Relaxed structures: P63/mmc BN(0001) on F-43m ScNiSb(110)

14 cells of BN(0001) on 3 of ScNiSb(110), with [1-100] along [1-10]; the film is strained by +3.9% and −1.0% in the plane and +0.7% along its normal. The learned potential PET-MAD placed the film on the substrate, for up to three pairs of terminations. DFT then relaxed up to 6 Å on each side of the interface, with the rest of the substrate held and the rest of the film rigid, and the same atoms of each slab alone.

The interface (84 B, 84 N, 33 Ni, 33 Sb and 33 Sc atoms), relaxed in r2SCAN+rVV10:
267
Lattice="4.2891 0 0 0 18.1972 0 0 0 56" pbc="T T F"
Sb 0 3.015 7.166
Sb 0 9.081 7.166
Sb 0 15.146 7.166
Sc 0.001 6.031 7.369
Sc 0.001 12.096 7.369
Sc 0.001 18.162 7.369
Ni 2.144 4.454 7.469
Ni 2.144 10.52 7.469
Ni 2.144 16.586 7.469
Sb 2.144 0.01 9.448
Sc 2.147 3.027 9.419
Sb 2.144 6.076 9.448
Sc 2.147 9.093 9.419
Sb 2.144 12.141 9.448
Sc 2.147 15.159 9.419
Ni 0 1.508 9.463
Ni 0 7.574 9.463
Ni 0 13.64 9.463
Sc 0.002 0.001 11.584
Sb 4.288 3.034 11.582
Ni 2.144 4.547 11.584
Sc 0.002 6.067 11.584
Sb 4.288 9.1 11.582
Ni 2.144 10.612 11.584
Sc 0.002 12.132 11.584
Sb 4.288 15.165 11.582
Ni 2.144 16.678 11.584
Sb 2.145 0 13.71
Ni 0 1.516 13.71
Sc 2.145 3.033 13.71
Sb 2.145 6.066 13.71
Ni 0 7.582 13.71
Sc 2.145 9.099 13.71
Sb 2.145 12.132 13.71
Ni 0 13.648 13.71
Sc 2.145 15.164 13.71
Sc 0 0 15.854
Sb 0 3.033 15.854
Ni 2.145 4.549 15.854
Sc 0 6.066 15.854
Sb 0 9.099 15.854
Ni 2.145 10.615 15.854
Sc 0 12.132 15.854
Sb 0 15.164 15.854
Ni 2.145 16.681 15.854
Sb 2.145 0 17.999
Ni 0 1.516 17.999
Sc 2.145 3.033 17.999
Sb 2.145 6.066 17.999
Ni 0 7.582 17.999
Sc 2.145 9.099 17.999
Sb 2.145 12.132 17.999
Ni 0 13.648 17.999
Sc 2.145 15.164 17.999
Sc 0 0 20.143
Sb 0 3.033 20.143
Ni 2.145 4.549 20.143
Sc 0 6.066 20.143
Sb 0 9.099 20.143
Ni 2.145 10.615 20.143
Sc 0 12.132 20.143
Sb 0 15.164 20.143
Ni 2.145 16.681 20.143
Sb 2.145 0 22.288
Ni 0 1.516 22.288
Sc 2.145 3.033 22.288
Sb 2.145 6.066 22.288
Ni 0 7.582 22.288
Sc 2.145 9.099 22.288
Sb 2.145 12.132 22.288
Ni 0 13.648 22.288
Sc 2.145 15.164 22.288
Sb 4.288 3.023 24.43
Ni 2.144 4.551 24.422
Sc 4.288 6.051 24.426
Sb 4.288 9.091 24.427
Ni 2.143 10.618 24.425
Sc 4.288 12.115 24.431
Sb 4.288 15.154 24.427
Ni 2.143 16.682 24.422
Sc 4.288 18.181 24.43
Ni 4.287 7.533 26.545
Ni 4.286 13.589 26.55
Sb 2.143 0.015 26.572
Ni 4.287 1.46 26.554
Sc 2.143 3.033 26.581
Sb 2.143 6.088 26.565
Sc 2.142 9.103 26.58
Sb 2.141 12.146 26.581
Sc 2.142 15.158 26.572
Ni 2.143 4.502 28.533
Ni 2.141 16.616 28.538
Ni 2.139 10.563 28.559
Sc 4.287 6.029 28.658
Sc 4.282 12.088 28.694
Sc 4.286 18.136 28.666
Sb 4.287 2.989 28.77
Sb 4.284 9.051 28.762
Sb 4.285 15.108 28.754
N 4.26 12.178 32.003
B 1.423 6.977 32.136
N 4.269 6.969 32.134
N 2.123 8.272 32.137
B 3.562 8.273 32.123
B 1.416 9.567 32.114
N 2.117 10.873 32.077
B 3.561 10.864 32.08
B 1.419 12.175 32.055
N 2.115 13.474 32.093
B 3.554 13.486 32.084
B 1.414 14.776 32.136
B 3.56 16.068 32.145
B 1.42 17.374 32.145
N 4.261 17.379 32.128
N 2.118 0.48 32.171
B 3.56 0.486 32.197
B 1.413 1.78 32.207
N 4.264 1.776 32.245
N 2.115 3.073 32.213
B 3.554 3.072 32.209
B 1.415 4.368 32.183
N 4.261 4.372 32.208
N 2.118 5.672 32.152
B 3.562 5.67 32.179
N 4.264 9.573 32.158
N 4.264 14.772 32.183
N 2.118 16.074 32.151
B 2.168 0.491 35.428
N 3.611 0.489 35.427
B 0.023 1.791 35.43
N 1.466 1.791 35.431
B 2.17 3.09 35.43
N 3.612 3.093 35.432
B 0.027 4.391 35.43
N 1.469 4.392 35.429
B 2.171 5.691 35.427
N 3.613 5.691 35.425
B 0.025 6.992 35.425
N 1.468 6.99 35.421
B 2.169 8.291 35.418
N 3.611 8.291 35.418
B 0.024 9.591 35.413
N 1.465 9.59 35.414
B 2.169 10.888 35.411
N 3.611 10.89 35.409
B 0.025 12.188 35.411
N 1.467 12.187 35.406
B 2.17 13.487 35.413
N 3.612 13.487 35.411
B 0.027 14.787 35.415
N 1.47 14.788 35.416
B 2.17 16.088 35.419
N 3.613 16.086 35.42
B 0.024 17.387 35.425
N 1.467 17.388 35.422
N 2.08 0.493 38.677
B 3.523 0.493 38.678
B 1.378 1.793 38.678
N 4.225 1.793 38.677
N 2.08 3.092 38.677
B 3.523 3.093 38.678
B 1.378 4.392 38.678
N 4.225 4.392 38.677
N 2.08 5.692 38.677
B 3.523 5.692 38.678
B 1.378 6.992 38.678
N 4.225 6.992 38.677
N 2.08 8.292 38.677
B 3.523 8.292 38.678
B 1.378 9.592 38.678
N 4.225 9.591 38.677
N 2.08 10.891 38.677
B 3.523 10.891 38.678
B 1.378 12.191 38.678
N 4.225 12.191 38.677
N 2.08 13.491 38.677
B 3.523 13.491 38.678
B 1.378 14.791 38.678
N 4.225 14.791 38.677
N 2.08 16.09 38.677
B 3.523 16.091 38.678
B 1.378 17.39 38.678
N 4.225 17.39 38.677
B 2.084 0.494 41.937
N 3.526 0.494 41.937
N 1.381 1.794 41.937
B 4.228 1.794 41.937
B 2.084 3.094 41.937
N 3.526 3.094 41.937
N 1.381 4.394 41.937
B 4.228 4.394 41.937
B 2.084 5.694 41.937
N 3.526 5.693 41.937
N 1.381 6.993 41.937
B 4.228 6.993 41.937
B 2.084 8.293 41.937
N 3.526 8.293 41.937
N 1.381 9.593 41.937
B 4.228 9.593 41.937
B 2.084 10.893 41.937
N 3.526 10.893 41.937
N 1.381 12.192 41.937
B 4.228 12.193 41.937
B 2.084 13.492 41.937
N 3.526 13.492 41.937
N 1.381 14.792 41.937
B 4.228 14.792 41.937
B 2.084 16.092 41.937
N 3.526 16.092 41.937
N 1.381 17.392 41.937
B 4.228 17.392 41.937
N 2.071 0.481 45.323
B 3.514 0.482 45.323
B 1.369 1.782 45.323
N 4.216 1.781 45.323
N 2.071 3.081 45.323
B 3.514 3.082 45.323
B 1.369 4.381 45.323
N 4.216 4.38 45.323
N 2.071 5.68 45.323
B 3.514 5.681 45.323
B 1.369 6.981 45.323
N 4.216 6.98 45.323
N 2.071 8.28 45.323
B 3.514 8.281 45.323
B 1.369 9.58 45.323
N 4.216 9.58 45.323
N 2.071 10.88 45.323
B 3.514 10.88 45.323
B 1.369 12.18 45.323
N 4.216 12.179 45.323
N 2.071 13.479 45.323
B 3.514 13.48 45.323
B 1.369 14.78 45.323
N 4.216 14.779 45.323
N 2.071 16.079 45.323
B 3.514 16.079 45.323
B 1.369 17.379 45.323
N 4.216 17.379 45.323
B 2.106 0.487 48.682
N 3.548 0.487 48.684
N 1.403 1.787 48.684
B 4.251 1.787 48.682
B 2.106 3.087 48.682
N 3.548 3.087 48.684
N 1.403 4.386 48.684
B 4.251 4.387 48.682
B 2.106 5.687 48.682
N 3.548 5.686 48.684
N 1.403 6.986 48.684
B 4.251 6.986 48.682
B 2.106 8.286 48.682
N 3.548 8.286 48.684
N 1.403 9.586 48.684
B 4.251 9.586 48.682
B 2.106 10.886 48.682
N 3.548 10.886 48.684
N 1.403 12.185 48.684
B 4.251 12.186 48.682
B 2.106 13.485 48.682
N 3.548 13.485 48.684
N 1.403 14.785 48.684
B 4.251 14.785 48.682
B 2.106 16.085 48.682
N 3.548 16.085 48.684
N 1.403 17.384 48.684
B 4.251 17.385 48.682

The strained slab of P63/mmc BN(0001) alone (84 B and 84 N atoms), relaxed in r2SCAN+rVV10:
168
Lattice="4.2891 0 0 0 18.1972 0 0 0 30.24" pbc="T T F"
N 2.143 0.501 6.743
B 3.585 0.501 6.744
B 1.441 1.801 6.744
N 4.288 1.801 6.743
N 2.142 3.101 6.743
B 3.584 3.1 6.744
B 1.44 4.401 6.744
N 4.287 4.4 6.743
N 2.143 5.7 6.743
B 3.586 5.7 6.744
B 1.441 7 6.744
N 4.288 7 6.743
N 2.143 8.3 6.743
B 3.585 8.3 6.744
B 1.441 9.6 6.744
N 4.288 9.6 6.743
N 2.143 10.899 6.743
B 3.585 10.899 6.744
B 1.441 12.199 6.744
N 4.287 12.199 6.743
N 2.143 13.499 6.743
B 3.585 13.499 6.744
B 1.441 14.799 6.744
N 4.288 14.799 6.743
N 2.143 16.099 6.743
B 3.585 16.098 6.744
B 1.44 17.398 6.744
N 4.287 17.399 6.743
B 2.171 0.512 10.101
N 3.614 0.512 10.1
B 0.028 1.812 10.101
N 1.47 1.812 10.1
B 2.172 3.112 10.101
N 3.614 3.111 10.1
B 0.027 4.412 10.101
N 1.469 4.412 10.1
B 2.172 5.711 10.101
N 3.614 5.712 10.1
B 0.028 7.012 10.101
N 1.47 7.011 10.1
B 2.172 8.311 10.101
N 3.614 8.311 10.1
B 0.028 9.611 10.101
N 1.47 9.611 10.1
B 2.172 10.911 10.101
N 3.614 10.911 10.1
B 0.028 12.21 10.101
N 1.47 12.21 10.1
B 2.172 13.51 10.101
N 3.614 13.51 10.1
B 0.028 14.81 10.101
N 1.47 14.81 10.1
B 2.172 16.11 10.101
N 3.615 16.11 10.1
B 0.027 17.41 10.101
N 1.469 17.409 10.1
N 2.151 0.513 13.49
B 3.593 0.513 13.491
N 0.006 1.813 13.49
B 1.448 1.813 13.491
N 2.151 3.113 13.49
B 3.593 3.113 13.491
N 0.006 4.412 13.49
B 1.448 4.412 13.491
N 2.151 5.712 13.49
B 3.593 5.712 13.491
N 0.006 7.012 13.49
B 1.448 7.012 13.491
N 2.151 8.312 13.49
B 3.593 8.312 13.491
N 0.006 9.611 13.49
B 1.448 9.612 13.491
N 2.151 10.911 13.49
B 3.593 10.911 13.491
N 0.006 12.211 13.49
B 1.448 12.211 13.491
N 2.151 13.511 13.49
B 3.593 13.511 13.491
N 0.006 14.811 13.49
B 1.448 14.811 13.491
N 2.151 16.11 13.49
B 3.593 16.111 13.491
N 0.006 17.41 13.49
B 1.448 17.41 13.491
B 2.154 0.514 16.75
N 3.596 0.514 16.75
B 0.009 1.814 16.75
N 1.451 1.814 16.75
B 2.154 3.114 16.75
N 3.596 3.114 16.75
B 0.009 4.414 16.75
N 1.451 4.413 16.75
B 2.154 5.713 16.75
N 3.596 5.713 16.75
B 0.009 7.013 16.75
N 1.451 7.013 16.75
B 2.154 8.313 16.75
N 3.596 8.313 16.75
B 0.009 9.613 16.75
N 1.451 9.613 16.75
B 2.154 10.913 16.75
N 3.596 10.912 16.75
B 0.009 12.213 16.75
N 1.451 12.212 16.75
B 2.154 13.512 16.75
N 3.596 13.512 16.75
B 0.009 14.812 16.75
N 1.451 14.812 16.75
B 2.154 16.112 16.75
N 3.596 16.112 16.75
B 0.009 17.412 16.75
N 1.451 17.412 16.75
N 2.142 0.501 20.136
B 3.584 0.502 20.136
B 1.439 1.802 20.136
N 4.286 1.801 20.136
N 2.142 3.101 20.136
B 3.584 3.102 20.136
B 1.439 4.401 20.136
N 4.286 4.401 20.136
N 2.142 5.7 20.136
B 3.584 5.701 20.136
B 1.439 7.001 20.136
N 4.286 7 20.136
N 2.142 8.3 20.136
B 3.584 8.301 20.136
B 1.439 9.601 20.136
N 4.286 9.6 20.136
N 2.142 10.9 20.136
B 3.584 10.9 20.136
B 1.439 12.2 20.136
N 4.286 12.199 20.136
N 2.142 13.499 20.136
B 3.584 13.5 20.136
B 1.439 14.8 20.136
N 4.286 14.799 20.136
N 2.142 16.099 20.136
B 3.584 16.099 20.136
B 1.439 17.399 20.136
N 4.286 17.399 20.136
B 2.176 0.507 23.495
N 3.618 0.507 23.497
B 0.032 1.807 23.495
N 1.473 1.807 23.497
B 2.176 3.107 23.495
N 3.618 3.107 23.497
B 0.032 4.407 23.495
N 1.473 4.407 23.497
B 2.176 5.707 23.495
N 3.618 5.706 23.497
B 0.032 7.006 23.495
N 1.473 7.006 23.497
B 2.176 8.306 23.495
N 3.618 8.306 23.497
B 0.032 9.606 23.495
N 1.473 9.606 23.497
B 2.176 10.906 23.495
N 3.618 10.905 23.497
B 0.032 12.206 23.495
N 1.473 12.205 23.497
B 2.176 13.505 23.495
N 3.618 13.505 23.497
B 0.032 14.805 23.495
N 1.473 14.805 23.497
B 2.176 16.105 23.495
N 3.618 16.105 23.497
B 0.032 17.405 23.495
N 1.473 17.404 23.497
